Relaxed point defects in Zr7O11N2 (P1)

Each is one defect in a periodic cell, named by the atoms that it adds and removes. Nearby atoms may have rearranged, and its site needn't be the most stable one. Unless it was free, the lattice is the bulk crystal's, which may come from another functional.

Sn in place of one Zr atom (N8O44SnZr27), loosely relaxed in r2SCAN:
80
Lattice="5.6535 -1.7176 -7.5088 5.6558 -7.7042 0.0214 -10.5047 -7.7318 -0.0679" pbc="T T T"
Zr 0.559 -11.673 -7.225
Zr 2.988 -3.955 -7.202
O -0.471 -8.229 -7.123
O 7.599 -8.213 -7.087
O 4.434 -13.382 -6.949
O 6.857 -5.66 -6.941
O -3.382 -10.791 -6.714
O 4.696 -10.78 -6.661
O -3.265 -8.14 -6.699
O 4.814 -8.131 -6.655
O 1.929 -13.228 -6.369
O 4.36 -5.511 -6.347
Zr -1.864 -14.41 -6.215
Zr 0.558 -6.688 -6.177
O -0.234 -15.863 -6.145
O 2.249 -10.712 -6.075
O 2.194 -8.145 -6.128
O 4.675 -3 -6.06
Zr -1.762 -9.466 -5.788
Zr 6.329 -9.448 -5.758
O -0.205 -10.803 -5.502
O 2.227 -3.1 -5.471
Zr 3.557 -12.216 -5.402
Zr 5.986 -4.497 -5.38
Zr -4.358 -7.135 -5.026
Zr 3.716 -7.122 -4.974
O -0.32 -13.568 -4.927
O 2.102 -5.843 -4.911
O -2.83 -13.279 -4.636
O -0.406 -5.544 -4.587
O -0.155 -8.244 -4.515
O 7.918 -8.243 -4.479
Zr 1.445 -9.611 -4.445
Zr 3.871 -1.905 -4.432
O -2.4 -10.73 -4.211
O 5.705 -10.706 -4.166
O -2.733 -8.278 -4.238
O 5.333 -8.274 -4.202
O -2.921 -5.785 -3.912
O 5.168 -5.78 -3.872
O -5.02 -10.975 -3.75
O 3.084 -10.945 -3.705
Zr -1.197 -12.323 -3.528
N -5.306 -8.356 -3.465
Zr 1.253 -4.59 -3.514
N 2.754 -8.318 -3.41
Zr -1.258 -7 -3.148
Zr 6.811 -6.989 -3.115
O 0.628 -10.666 -2.812
Zr -3.61 -9.592 -2.789
O 3.032 -2.963 -2.799
Zr 4.497 -9.591 -2.742
O 0.493 -13.253 -2.336
O 2.914 -5.534 -2.311
N -2.068 -13.891 -2.173
Zr -5.927 -12.168 -2.207
Zr -3.496 -4.431 -2.186
N 0.398 -6.212 -2.125
O -1.767 -11.259 -1.81
O -1.531 -8.591 -1.785
O 0.634 -3.538 -1.798
O 0.878 -0.883 -1.768
Zr -5.886 -7.305 -1.612
Sn 2.172 -7.295 -1.578
O -4.68 -13.723 -1.39
O -4.232 -11.129 -1.363
O -2.237 -5.994 -1.374
O -1.803 -3.399 -1.334
N -4.157 -8.473 -0.994
N 3.896 -8.426 -0.952
Zr -0.233 -10.255 -0.833
Zr 2.185 -2.547 -0.813
Zr -2.845 -12.599 -0.643
Zr -0.411 -4.886 -0.615
O -6.825 -8.84 -0.537
O 1.254 -8.808 -0.484
N -6.669 -11.491 -0.232
N -4.244 -3.773 -0.209
Zr -2.441 -7.726 -0.03
Zr 5.621 -7.709 0.004

Sn in place of one Zr atom (N8O44SnZr27, charge +2), loosely relaxed in r2SCAN:
80
Lattice="5.6535 -1.7176 -7.5088 5.6558 -7.7042 0.0214 -10.5047 -7.7318 -0.0679" pbc="T T T"
Zr 3.202 -9.45 -7.517
Zr 0.57 -11.682 -7.254
Zr 2.903 -3.93 -7.271
O 4.437 -13.422 -6.963
O -0.411 -8.281 -7.039
O 7.635 -8.229 -7.035
O 6.848 -5.658 -7.003
O -3.29 -8.184 -6.772
O -3.392 -10.789 -6.743
O 4.67 -10.784 -6.666
O 4.843 -8.109 -6.69
O 1.927 -13.269 -6.405
O 4.334 -5.517 -6.306
O -0.229 -15.854 -6.16
Zr -1.839 -14.373 -6.223
O 4.645 -2.981 -6.247
O 2.215 -10.786 -6.126
Zr 0.558 -6.728 -6.116
Zr -1.825 -9.537 -5.881
O 2.303 -8.263 -5.858
Zr 6.331 -9.476 -5.793
O -0.166 -10.781 -5.453
O 2.252 -3.149 -5.465
Zr 3.557 -12.237 -5.419
Zr 6 -4.455 -5.42
Zr -4.358 -7.143 -5.049
Zr 3.843 -7.066 -4.977
O -0.313 -13.552 -4.929
O 2.12 -5.972 -4.782
O -2.841 -13.279 -4.673
O -0.409 -5.57 -4.601
Zr 1.352 -9.737 -4.489
O 7.927 -8.25 -4.484
Zr 3.872 -1.893 -4.506
O -0.006 -8.201 -4.377
O -2.43 -10.751 -4.261
O 5.727 -10.777 -4.251
O -2.693 -8.271 -4.305
O 5.336 -8.339 -4.238
O -2.941 -5.766 -3.904
O 5.18 -5.78 -3.877
O -5.06 -10.964 -3.841
O 3.089 -10.889 -3.759
Zr -1.223 -12.339 -3.518
N -5.294 -8.351 -3.481
Zr 1.285 -4.595 -3.541
Zr 6.834 -6.993 -3.152
Zr -1.289 -7.012 -3.149
O 0.627 -10.683 -2.782
Zr -3.602 -9.573 -2.82
O 3.026 -2.928 -2.813
Zr 4.727 -9.754 -2.745
N 3.136 -8.297 -2.65
O 0.467 -13.24 -2.298
N -2.076 -13.89 -2.184
Zr -5.935 -12.152 -2.244
O 2.84 -5.429 -2.225
Zr -3.507 -4.433 -2.205
N 0.317 -6.112 -2.116
O -1.797 -11.233 -1.823
O -1.545 -8.579 -1.781
O 0.547 -3.448 -1.843
O 0.906 -0.873 -1.792
Zr -5.874 -7.312 -1.619
Sn 1.966 -7.113 -1.463
O -4.696 -13.701 -1.422
O -4.263 -11.102 -1.416
O -2.296 -5.993 -1.338
O -1.851 -3.399 -1.331
N 3.838 -8.382 -1.192
N -4.16 -8.463 -1.01
Zr -0.256 -10.285 -0.814
Zr 2.207 -2.554 -0.85
Zr -2.876 -12.581 -0.669
Zr -0.49 -4.84 -0.604
O -6.84 -8.818 -0.477
O 1.218 -8.771 -0.423
N -6.655 -11.47 -0.238
N -4.244 -3.768 -0.155
Zr 5.626 -7.66 -0.07

Sn in place of one Zr atom (N8O44SnZr27, charge +4), loosely relaxed in r2SCAN:
80
Lattice="5.6535 -1.7176 -7.5088 5.6558 -7.7042 0.0214 -10.5047 -7.7318 -0.0679" pbc="T T T"
Zr -4.711 -9.386 -7.555
Zr 3.224 -9.401 -7.487
Zr 0.56 -11.718 -7.295
O -0.447 -8.338 -7.072
O 7.62 -8.183 -7.094
O 4.408 -13.396 -7
O 6.862 -5.544 -6.96
Zr 2.744 -4.355 -6.891
O -3.208 -10.686 -6.789
O -3.262 -8.093 -6.658
O 4.63 -10.763 -6.625
O 4.863 -8.075 -6.634
O 1.935 -13.225 -6.418
Zr -1.817 -14.384 -6.255
O 4.375 -5.554 -6.288
O 4.752 -3.005 -6.251
Zr 0.47 -6.743 -6.162
O -0.222 -15.879 -6.129
O 2.159 -10.756 -6.142
Zr 6.308 -9.43 -5.757
Zr -1.797 -9.382 -5.716
O 2.293 -8.192 -5.671
O -0.264 -10.785 -5.478
Zr 3.546 -12.208 -5.427
Zr -4.209 -12.004 -5.364
O 2.284 -3.017 -5.447
O 2.108 -5.614 -5.213
Zr 1.272 -14.775 -4.958
O -0.283 -13.48 -5.035
Zr 3.839 -6.888 -4.901
O -2.73 -13.36 -4.656
Zr 1.276 -9.766 -4.558
O -0.433 -5.619 -4.619
Zr 3.864 -1.903 -4.585
O -0.161 -8.255 -4.456
O 7.818 -8.29 -4.527
O -2.679 -10.863 -4.329
O 5.744 -10.797 -4.277
O -2.724 -8.296 -4.154
O 5.129 -8.318 -4.09
O -2.931 -5.737 -3.907
O 5.362 -5.733 -3.919
O -5.201 -10.942 -3.786
O 3.081 -10.83 -3.746
Zr 1.313 -4.589 -3.551
Zr -1.219 -12.39 -3.507
N -5.358 -8.329 -3.494
Zr -1.338 -6.965 -3.111
Zr 6.864 -7.021 -3.126
O 2.895 -3.214 -2.856
O 0.655 -10.579 -2.761
Zr -3.751 -9.611 -2.819
O 2.994 -5.948 -2.769
Zr 4.8 -9.861 -2.713
O 0.482 -13.243 -2.453
N -2.056 -13.856 -2.155
N 0.32 -6.017 -2.158
Zr 4.504 -4.539 -2.207
Zr -3.526 -4.379 -2.211
N 3.21 -8.465 -2.06
O -1.837 -11.155 -1.893
O 0.523 -3.495 -1.842
O 1.014 -0.911 -1.799
O -1.341 -8.442 -1.649
Zr -5.852 -7.318 -1.64
O -4.685 -13.768 -1.404
O -4.322 -11.161 -1.437
Sn 1.751 -7.145 -1.419
O -2.279 -5.931 -1.323
N 4.118 -8.284 -1.247
O -1.901 -3.303 -1.207
N -4.093 -8.462 -1.042
Zr 2.21 -2.554 -0.891
Zr -0.307 -10.217 -0.842
Zr -2.885 -12.528 -0.672
O -6.706 -8.985 -0.742
Zr -0.494 -4.765 -0.527
N -6.705 -11.616 -0.351
O 1.264 -8.842 -0.302
N -4.355 -3.877 -0.244

Sn in place of one Zr atom (N8O44SnZr27, charge -2), loosely relaxed in r2SCAN:
80
Lattice="5.6535 -1.7176 -7.5088 5.6558 -7.7042 0.0214 -10.5047 -7.7318 -0.0679" pbc="T T T"
Zr 5.616 -1.751 -7.508
Zr 0.569 -11.73 -7.189
O -0.474 -8.244 -7.154
Zr 2.994 -3.979 -7.153
O 4.435 -13.343 -6.968
O 6.839 -5.675 -7.032
O 4.633 -10.753 -6.812
O -3.429 -10.825 -6.663
O -3.239 -8.167 -6.736
O 7.504 -8.226 -6.736
O 4.755 -8.128 -6.682
O 1.903 -13.262 -6.392
O 4.355 -5.506 -6.344
O -0.205 -15.843 -6.159
O 2.16 -8.199 -6.158
Zr 0.571 -6.755 -6.239
Zr -1.863 -14.408 -6.147
O 2.282 -10.75 -6.049
O 4.613 -2.98 -6.012
Zr 6.254 -9.588 -5.915
Zr -1.716 -9.501 -5.826
O -0.162 -10.848 -5.465
Zr 5.942 -4.515 -5.399
Zr 3.71 -12.117 -5.318
O 2.174 -3.115 -5.255
Zr -4.303 -7.125 -5.066
Zr 3.774 -7.193 -4.992
O 2.098 -5.933 -4.977
O -0.307 -13.576 -4.884
O -2.848 -13.216 -4.665
O -0.41 -5.748 -4.679
Zr 1.472 -9.638 -4.458
O -0.135 -8.32 -4.511
O 5.334 -10.98 -4.409
Zr 3.906 -1.838 -4.37
O -2.703 -8.272 -4.3
O -2.335 -10.695 -4.196
O 5.507 -8.412 -4.205
O 8.196 -8.057 -4.241
O 5.155 -5.863 -3.886
O -2.892 -5.778 -3.936
O -4.962 -11.024 -3.768
O 2.972 -10.99 -3.632
Zr 1.137 -4.671 -3.622
Zr -1.184 -12.306 -3.515
N 2.898 -8.395 -3.514
N -5.182 -8.343 -3.468
Zr -1.289 -7.014 -3.174
Zr 6.838 -6.997 -3.092
O 0.577 -10.697 -2.797
Zr -3.551 -9.589 -2.788
Zr 4.487 -9.654 -2.744
O 2.832 -5.186 -2.57
O 3.291 -2.618 -2.585
O -5.181 -5.607 -2.323
N -2.072 -13.837 -2.158
Zr -5.922 -12.136 -2.214
N 0.287 -6.065 -2.181
Zr -3.529 -4.483 -2.162
O 0.623 -3.388 -1.97
O -1.593 -8.618 -1.854
O -1.79 -11.245 -1.809
Zr -5.95 -7.372 -1.656
O 1.018 -0.788 -1.692
Sn 2.281 -7.223 -1.604
O -4.733 -13.706 -1.375
O -4.223 -11.106 -1.369
O -2.321 -6.066 -1.386
O -1.827 -3.492 -1.324
N -4.218 -8.506 -0.97
N 4.019 -8.646 -0.944
Zr -0.229 -10.294 -0.847
Zr 2.195 -2.525 -0.817
Zr -0.422 -4.861 -0.667
Zr -2.863 -12.572 -0.628
O -6.867 -8.798 -0.37
O 1.28 -8.871 -0.276
N -6.662 -11.51 -0.201
N -4.252 -3.807 -0.232
Zr -2.518 -7.735 -0.072

Sn in place of one Zr atom (N8O44SnZr27, charge -1, atomic moments summing to 0.7 μB), loosely relaxed in r2SCAN:
80
Lattice="5.6535 -1.7176 -7.5088 5.6558 -7.7042 0.0214 -10.5047 -7.7318 -0.0679" pbc="T T T"
Zr 0.594 -11.73 -7.203
O -0.505 -8.194 -7.155
Zr 2.975 -3.97 -7.17
O 7.575 -8.214 -7.042
O 6.858 -5.669 -6.991
O 4.424 -13.285 -6.89
O -3.409 -10.817 -6.694
O 4.725 -10.693 -6.731
O -3.246 -8.182 -6.702
O 4.79 -8.1 -6.667
O 1.794 -13.345 -6.467
O 4.367 -5.506 -6.344
Zr -1.853 -14.401 -6.199
Zr 0.566 -6.725 -6.21
O -0.221 -15.851 -6.15
O 2.166 -8.19 -6.14
O 2.314 -10.793 -6.045
O 4.641 -2.99 -6.049
Zr 6.366 -9.44 -5.864
Zr -1.734 -9.48 -5.783
O -0.164 -10.808 -5.514
Zr 5.963 -4.511 -5.406
O 2.192 -3.1 -5.387
Zr 3.88 -11.998 -5.221
Zr -4.313 -7.09 -5.054
Zr 3.75 -7.167 -4.981
O 2.134 -5.871 -4.958
O -0.336 -13.575 -4.913
O -2.845 -13.256 -4.655
O -0.338 -5.714 -4.59
Zr 1.458 -9.645 -4.459
O -0.168 -8.312 -4.524
O 7.977 -8.206 -4.459
Zr 3.885 -1.883 -4.412
O 5.454 -10.938 -4.31
O -2.352 -10.708 -4.183
O 5.41 -8.378 -4.219
O -2.737 -8.26 -4.248
O -2.862 -5.734 -3.961
O 5.162 -5.834 -3.876
O -4.998 -11.005 -3.777
O 3.018 -10.915 -3.614
Zr -1.202 -12.345 -3.505
N -5.283 -8.362 -3.456
Zr 1.23 -4.689 -3.516
N 2.804 -8.327 -3.447
Zr -1.291 -7.011 -3.155
Zr 6.819 -7.001 -3.114
O 0.591 -10.685 -2.803
Zr -3.611 -9.578 -2.79
Zr 4.493 -9.571 -2.685
O 3.117 -2.864 -2.731
O 0.502 -13.297 -2.355
O 2.885 -5.476 -2.364
N -2.071 -13.913 -2.184
Zr -5.918 -12.164 -2.218
Zr -3.516 -4.449 -2.173
N 0.376 -6.195 -2.12
O 0.633 -3.485 -1.888
O -1.747 -11.316 -1.777
O -1.571 -8.629 -1.811
O 0.881 -0.864 -1.757
Zr -5.916 -7.338 -1.623
Sn 2.178 -7.306 -1.599
O -4.688 -13.717 -1.376
O -4.217 -11.124 -1.404
O -2.282 -6.037 -1.381
O -1.806 -3.425 -1.306
N -4.179 -8.495 -0.969
N 3.892 -8.454 -0.945
Zr -0.244 -10.27 -0.831
Zr 2.195 -2.544 -0.821
Zr -2.851 -12.583 -0.594
Zr -0.423 -4.87 -0.644
O -6.852 -8.826 -0.478
O 1.269 -8.834 -0.391
N -6.665 -11.506 -0.237
N -4.256 -3.794 -0.223
Zr -2.472 -7.735 -0.04
Zr 5.62 -7.717 0.019

Sn in place of one Zr atom (N8O44SnZr27, charge +1, atomic moments summing to 0.7 μB), relaxed in r2SCAN:
80
Lattice="5.6535 -1.7176 -7.5088 5.6558 -7.7042 0.0214 -10.5047 -7.7318 -0.0679" pbc="T T T"
Zr 0.575 -11.68 -7.226
Zr 2.981 -3.948 -7.225
O -0.485 -8.215 -7.133
O 7.609 -8.208 -7.085
O 6.873 -5.654 -6.972
O 4.441 -13.359 -6.942
O -3.384 -10.786 -6.727
O 4.679 -10.763 -6.656
O -3.283 -8.153 -6.709
O 4.842 -8.119 -6.635
O 1.946 -13.236 -6.37
O 4.371 -5.502 -6.317
Zr -1.854 -14.4 -6.217
Zr 0.556 -6.697 -6.182
O -0.241 -15.862 -6.147
O 2.231 -10.739 -6.072
O 2.211 -8.161 -6.108
O 4.679 -2.984 -6.11
Zr -1.774 -9.459 -5.798
Zr 6.334 -9.478 -5.775
O -0.215 -10.807 -5.488
O 2.265 -3.091 -5.49
Zr 3.578 -12.197 -5.387
Zr 6.005 -4.473 -5.391
Zr -4.361 -7.124 -5.033
Zr 3.765 -7.105 -4.996
O -0.32 -13.559 -4.934
O 2.115 -5.865 -4.912
O -2.834 -13.288 -4.647
O -0.397 -5.576 -4.582
Zr 1.388 -9.66 -4.47
O -0.172 -8.251 -4.532
O 7.859 -8.261 -4.496
Zr 3.859 -1.91 -4.45
O 5.767 -10.783 -4.218
O -2.432 -10.734 -4.224
O -2.739 -8.254 -4.24
O 5.216 -8.354 -4.119
O 5.179 -5.796 -3.879
O -2.911 -5.732 -3.897
O -5.047 -10.976 -3.776
O 3.118 -10.817 -3.674
Zr -1.206 -12.318 -3.533
N -5.316 -8.353 -3.473
Zr 1.293 -4.652 -3.51
N 2.498 -8.115 -3.424
Zr -1.266 -6.999 -3.142
Zr 6.802 -6.991 -3.131
O 0.621 -10.68 -2.815
Zr -3.624 -9.581 -2.801
O 3.024 -2.961 -2.797
Zr 4.828 -9.801 -2.61
O 0.495 -13.252 -2.335
O 2.905 -5.499 -2.268
N -2.081 -13.899 -2.186
Zr -5.914 -12.166 -2.213
Zr -3.498 -4.411 -2.191
N 0.38 -6.167 -2.108
O -1.76 -11.268 -1.812
O -1.528 -8.595 -1.789
O 0.593 -3.473 -1.818
O 0.905 -0.904 -1.77
Zr -5.892 -7.298 -1.623
Sn 2.153 -7.263 -1.524
O -4.683 -13.727 -1.397
O -4.227 -11.129 -1.375
O -2.248 -6.01 -1.358
O -1.79 -3.462 -1.296
N 3.901 -8.475 -1.065
N -4.16 -8.476 -0.996
Zr -0.246 -10.25 -0.827
Zr 2.232 -2.542 -0.805
Zr -2.84 -12.597 -0.639
Zr -0.411 -4.915 -0.584
O -6.82 -8.832 -0.508
O 1.238 -8.789 -0.424
N -6.647 -11.487 -0.23
N -4.243 -3.757 -0.212
Zr -2.46 -7.727 -0.035
Zr 5.619 -7.696 -0.007

Sn in place of one Zr atom (N8O44SnZr27, charge +3, atomic moments summing to 0.7 μB), loosely relaxed in r2SCAN:
80
Lattice="5.6535 -1.7176 -7.5088 5.6558 -7.7042 0.0214 -10.5047 -7.7318 -0.0679" pbc="T T T"
Zr 3.203 -9.427 -7.526
Zr 0.557 -11.7 -7.275
Zr 2.923 -4.008 -7.18
O -0.434 -8.28 -7.068
O 4.435 -13.392 -7.019
O 7.622 -8.196 -7.041
O 6.853 -5.564 -6.95
O -3.322 -10.693 -6.808
O -3.281 -8.126 -6.736
O 4.877 -8.097 -6.701
O 4.643 -10.767 -6.642
O 1.942 -13.256 -6.399
O 4.267 -5.526 -6.408
O -0.233 -15.861 -6.155
Zr -1.823 -14.379 -6.246
O 2.168 -10.786 -6.163
Zr 0.554 -6.705 -6.146
O 4.727 -2.996 -6.133
Zr -1.781 -9.42 -5.857
Zr 6.321 -9.471 -5.774
O 2.305 -8.258 -5.844
O -0.237 -10.788 -5.457
Zr 3.556 -12.212 -5.426
O 2.254 -3.175 -5.439
Zr -4.226 -11.996 -5.346
Zr 3.878 -6.97 -5.089
O -0.289 -13.521 -4.979
Zr -4.362 -7.115 -5.04
O 2.114 -5.959 -4.83
O -2.781 -13.393 -4.647
Zr 1.299 -9.756 -4.563
O -0.419 -5.573 -4.643
O 7.838 -8.327 -4.49
O -0.101 -8.232 -4.457
Zr 3.844 -1.92 -4.488
O -2.645 -10.902 -4.375
O -2.711 -8.329 -4.257
O 5.734 -10.781 -4.248
O 5.203 -8.326 -4.196
O -2.938 -5.76 -3.906
O 5.237 -5.738 -3.936
O 3.065 -10.823 -3.793
O -5.122 -10.933 -3.731
Zr 1.338 -4.572 -3.557
Zr -1.242 -12.407 -3.509
N -5.332 -8.331 -3.489
Zr -1.316 -6.994 -3.151
Zr 6.802 -7.011 -3.149
O 0.68 -10.579 -2.756
Zr -3.674 -9.588 -2.809
O 2.956 -3.034 -2.836
Zr 4.823 -9.795 -2.713
O 0.442 -13.209 -2.351
O 2.889 -5.59 -2.303
N -2.091 -13.885 -2.169
N 3.228 -8.374 -2.216
N 0.283 -6.066 -2.167
Zr 4.549 -4.476 -2.157
Zr -3.519 -4.395 -2.227
O -1.81 -11.181 -1.905
O 0.572 -3.479 -1.833
O 0.887 -0.9 -1.822
O -1.449 -8.519 -1.733
Zr -5.864 -7.313 -1.644
O -4.718 -13.751 -1.424
O -4.267 -11.131 -1.388
Sn 1.821 -7.09 -1.424
O -1.859 -3.397 -1.38
O -2.311 -5.972 -1.334
N -4.142 -8.468 -1.045
N 3.9 -8.483 -1.04
Zr 2.203 -2.54 -0.855
Zr -0.27 -10.239 -0.84
Zr -2.859 -12.541 -0.663
O -6.787 -8.859 -0.565
Zr -0.496 -4.787 -0.594
N -6.676 -11.501 -0.272
O 1.218 -8.759 -0.344
N -4.246 -3.76 -0.172
Zr -4.839 -15.393 -0.068

Sn in place of one Zr atom (N8O44SnZr27, charge +4), loosely relaxed in HSE06:
80
Lattice="5.6535 -1.7176 -7.5088 5.6558 -7.7042 0.0214 -10.5047 -7.7318 -0.0679" pbc="T T T"
Zr -4.711 -9.385 -7.55
Zr 3.233 -9.408 -7.49
Zr 0.567 -11.708 -7.304
O -0.456 -8.331 -7.074
O 7.62 -8.174 -7.088
O 4.411 -13.386 -6.994
O 6.859 -5.533 -6.959
Zr 2.738 -4.36 -6.89
O -3.21 -10.68 -6.785
O -3.27 -8.097 -6.655
O 4.632 -10.767 -6.629
O 4.867 -8.076 -6.641
O 1.937 -13.226 -6.422
Zr -1.817 -14.378 -6.255
O 4.365 -5.56 -6.29
Zr 0.464 -6.741 -6.162
O 4.76 -3.002 -6.244
O -0.224 -15.877 -6.121
O 2.163 -10.756 -6.146
Zr -1.8 -9.384 -5.713
Zr 6.311 -9.426 -5.747
O 2.294 -8.191 -5.665
O -0.259 -10.771 -5.497
O 2.287 -3.006 -5.465
Zr 3.545 -12.208 -5.427
Zr -4.208 -12.002 -5.364
O 2.106 -5.61 -5.218
Zr 1.266 -14.776 -4.956
O -0.29 -13.489 -5.029
Zr 3.835 -6.886 -4.901
O -2.736 -13.361 -4.654
Zr 1.275 -9.767 -4.566
O -0.428 -5.617 -4.615
Zr 3.863 -1.905 -4.588
O -0.166 -8.258 -4.464
O 7.813 -8.289 -4.523
O -2.677 -10.864 -4.331
O 5.758 -10.79 -4.267
O -2.728 -8.296 -4.155
O 5.122 -8.319 -4.088
O -2.928 -5.742 -3.911
O 5.359 -5.731 -3.922
O -5.202 -10.942 -3.789
O 3.079 -10.837 -3.746
Zr -1.229 -12.409 -3.497
N -5.357 -8.333 -3.493
Zr 1.305 -4.599 -3.543
Zr -1.333 -6.969 -3.114
Zr 6.859 -7.022 -3.121
O 2.893 -3.217 -2.851
O 0.659 -10.585 -2.768
Zr -3.762 -9.609 -2.828
O 2.993 -5.933 -2.769
Zr 4.797 -9.861 -2.709
O 0.483 -13.249 -2.447
N -2.062 -13.862 -2.156
N 0.326 -6.027 -2.157
Zr 4.503 -4.534 -2.205
Zr -3.528 -4.381 -2.211
N 3.22 -8.459 -2.062
O -1.826 -11.174 -1.884
O 0.518 -3.49 -1.845
O 1.008 -0.906 -1.787
O -1.349 -8.445 -1.651
Zr -5.847 -7.32 -1.638
O -4.674 -13.762 -1.402
O -4.323 -11.158 -1.44
Sn 1.765 -7.143 -1.41
N 4.129 -8.286 -1.254
O -2.27 -5.931 -1.332
O -1.901 -3.306 -1.204
N -4.095 -8.465 -1.046
Zr 2.213 -2.55 -0.889
Zr -0.299 -10.216 -0.845
Zr -2.883 -12.528 -0.667
O -6.7 -8.986 -0.748
Zr -0.498 -4.767 -0.53
N -6.71 -11.61 -0.354
O 1.266 -8.844 -0.306
N -4.357 -3.874 -0.242

Sn in place of one Zr atom (N8O44SnZr27, charge +3, atomic moments summing to 0.7 μB), loosely relaxed in HSE06:
80
Lattice="5.6535 -1.7176 -7.5088 5.6558 -7.7042 0.0214 -10.5047 -7.7318 -0.0679" pbc="T T T"
Zr 3.207 -9.431 -7.53
Zr 0.561 -11.694 -7.284
Zr 2.921 -4.008 -7.179
O -0.445 -8.273 -7.066
O 4.435 -13.382 -7.013
O 7.616 -8.185 -7.035
O 6.854 -5.55 -6.946
O -3.318 -10.688 -6.807
O -3.289 -8.128 -6.733
O 4.876 -8.09 -6.702
O 4.643 -10.766 -6.647
O 1.944 -13.258 -6.401
O 4.266 -5.53 -6.416
Zr -1.822 -14.375 -6.245
O 2.169 -10.788 -6.167
O -0.232 -15.859 -6.149
Zr 0.549 -6.703 -6.144
O 4.735 -2.994 -6.131
Zr -1.786 -9.421 -5.851
Zr 6.323 -9.466 -5.763
O 2.309 -8.26 -5.845
O -0.234 -10.772 -5.478
O 2.259 -3.151 -5.454
Zr 3.554 -12.211 -5.427
Zr -4.22 -11.993 -5.344
Zr 3.878 -6.966 -5.099
Zr 1.287 -14.817 -5.014
O -0.297 -13.527 -4.977
O 2.114 -5.956 -4.838
O -2.784 -13.394 -4.645
Zr 1.297 -9.761 -4.572
O -0.417 -5.573 -4.639
O 7.837 -8.325 -4.487
O -0.103 -8.235 -4.463
Zr 3.844 -1.922 -4.487
O -2.644 -10.904 -4.375
O -2.717 -8.329 -4.258
O 5.747 -10.774 -4.237
O 5.195 -8.325 -4.193
O -2.93 -5.761 -3.91
O 5.241 -5.737 -3.946
O 3.062 -10.826 -3.796
O -5.124 -10.934 -3.736
Zr -1.251 -12.426 -3.497
N -5.331 -8.335 -3.488
Zr 1.325 -4.587 -3.548
Zr -1.312 -6.999 -3.152
Zr 6.797 -7.012 -3.148
O 0.681 -10.589 -2.764
Zr -3.686 -9.584 -2.815
O 2.96 -3.036 -2.833
Zr 4.815 -9.793 -2.705
O 0.448 -13.22 -2.354
O 2.891 -5.583 -2.31
N -2.096 -13.889 -2.168
N 3.23 -8.379 -2.195
N 0.291 -6.073 -2.166
Zr 4.544 -4.474 -2.157
Zr -3.521 -4.397 -2.228
O -1.8 -11.2 -1.895
O 0.572 -3.477 -1.834
O 0.876 -0.895 -1.815
O -1.464 -8.524 -1.737
Zr -5.861 -7.314 -1.638
O -4.71 -13.748 -1.426
O -4.27 -11.131 -1.391
Sn 1.833 -7.088 -1.416
O -1.86 -3.402 -1.379
O -2.301 -5.974 -1.342
N -4.145 -8.469 -1.046
N 3.911 -8.494 -1.029
Zr 2.205 -2.538 -0.854
Zr -0.262 -10.239 -0.841
Zr -2.859 -12.541 -0.66
O -6.781 -8.864 -0.576
Zr -0.497 -4.787 -0.598
N -6.68 -11.498 -0.276
O 1.222 -8.762 -0.342
N -4.249 -3.758 -0.176
Zr -4.833 -15.39 -0.062

Sn in place of one Zr atom (N8O44SnZr27, charge +2), relaxed in HSE06:
80
Lattice="5.6535 -1.7176 -7.5088 5.6558 -7.7042 0.0214 -10.5047 -7.7318 -0.0679" pbc="T T T"
Zr 3.205 -9.451 -7.522
Zr 0.574 -11.676 -7.262
Zr 2.904 -3.929 -7.269
O 4.441 -13.41 -6.959
O -0.419 -8.275 -7.038
O 7.632 -8.223 -7.03
O 6.855 -5.65 -6.996
O -3.292 -8.179 -6.766
O -3.391 -10.783 -6.748
O 4.667 -10.783 -6.672
O 4.842 -8.107 -6.686
O 1.932 -13.266 -6.406
O 4.348 -5.516 -6.308
O 4.649 -2.976 -6.25
O -0.224 -15.854 -6.156
Zr -1.836 -14.372 -6.222
O 2.215 -10.784 -6.128
Zr 0.559 -6.726 -6.117
Zr -1.828 -9.534 -5.872
Zr 6.328 -9.478 -5.783
O 2.31 -8.264 -5.85
O -0.168 -10.766 -5.472
O 2.254 -3.128 -5.477
Zr 3.558 -12.235 -5.419
Zr 6.007 -4.451 -5.421
Zr -4.362 -7.135 -5.045
Zr 3.846 -7.053 -4.985
O -0.319 -13.554 -4.929
O 2.119 -5.967 -4.786
O -2.843 -13.289 -4.671
O -0.41 -5.577 -4.601
Zr 1.34 -9.741 -4.494
O 7.923 -8.251 -4.484
Zr 3.869 -1.893 -4.503
O -0.015 -8.205 -4.385
O -2.43 -10.757 -4.26
O -2.702 -8.275 -4.304
O 5.728 -10.777 -4.247
O 5.327 -8.341 -4.238
O -2.931 -5.767 -3.908
O 5.188 -5.78 -3.88
O -5.068 -10.966 -3.846
O 3.078 -10.889 -3.761
Zr -1.233 -12.357 -3.51
N -5.292 -8.352 -3.483
Zr 1.271 -4.603 -3.528
Zr -1.288 -7.02 -3.15
Zr 6.832 -6.995 -3.149
O 0.635 -10.686 -2.781
Zr -3.616 -9.572 -2.827
O 3.034 -2.928 -2.807
Zr 4.717 -9.758 -2.742
N 3.14 -8.308 -2.642
O 0.471 -13.25 -2.305
N -2.08 -13.89 -2.183
Zr -5.938 -12.149 -2.243
O 2.849 -5.43 -2.236
Zr -3.511 -4.437 -2.204
N 0.314 -6.115 -2.118
O -1.788 -11.247 -1.821
O -1.552 -8.577 -1.778
O 0.555 -3.457 -1.84
O 0.889 -0.868 -1.791
Zr -5.869 -7.313 -1.614
Sn 1.97 -7.114 -1.461
O -4.686 -13.695 -1.423
O -4.264 -11.101 -1.417
O -2.284 -5.989 -1.344
O -1.854 -3.403 -1.328
N 3.84 -8.399 -1.188
N -4.161 -8.465 -1.014
Zr -0.254 -10.285 -0.815
Zr 2.207 -2.553 -0.848
Zr -2.874 -12.575 -0.664
Zr -0.484 -4.837 -0.603
O -6.833 -8.822 -0.482
O 1.222 -8.782 -0.421
N -6.658 -11.465 -0.241
N -4.246 -3.765 -0.161
Zr 5.639 -7.655 -0.067
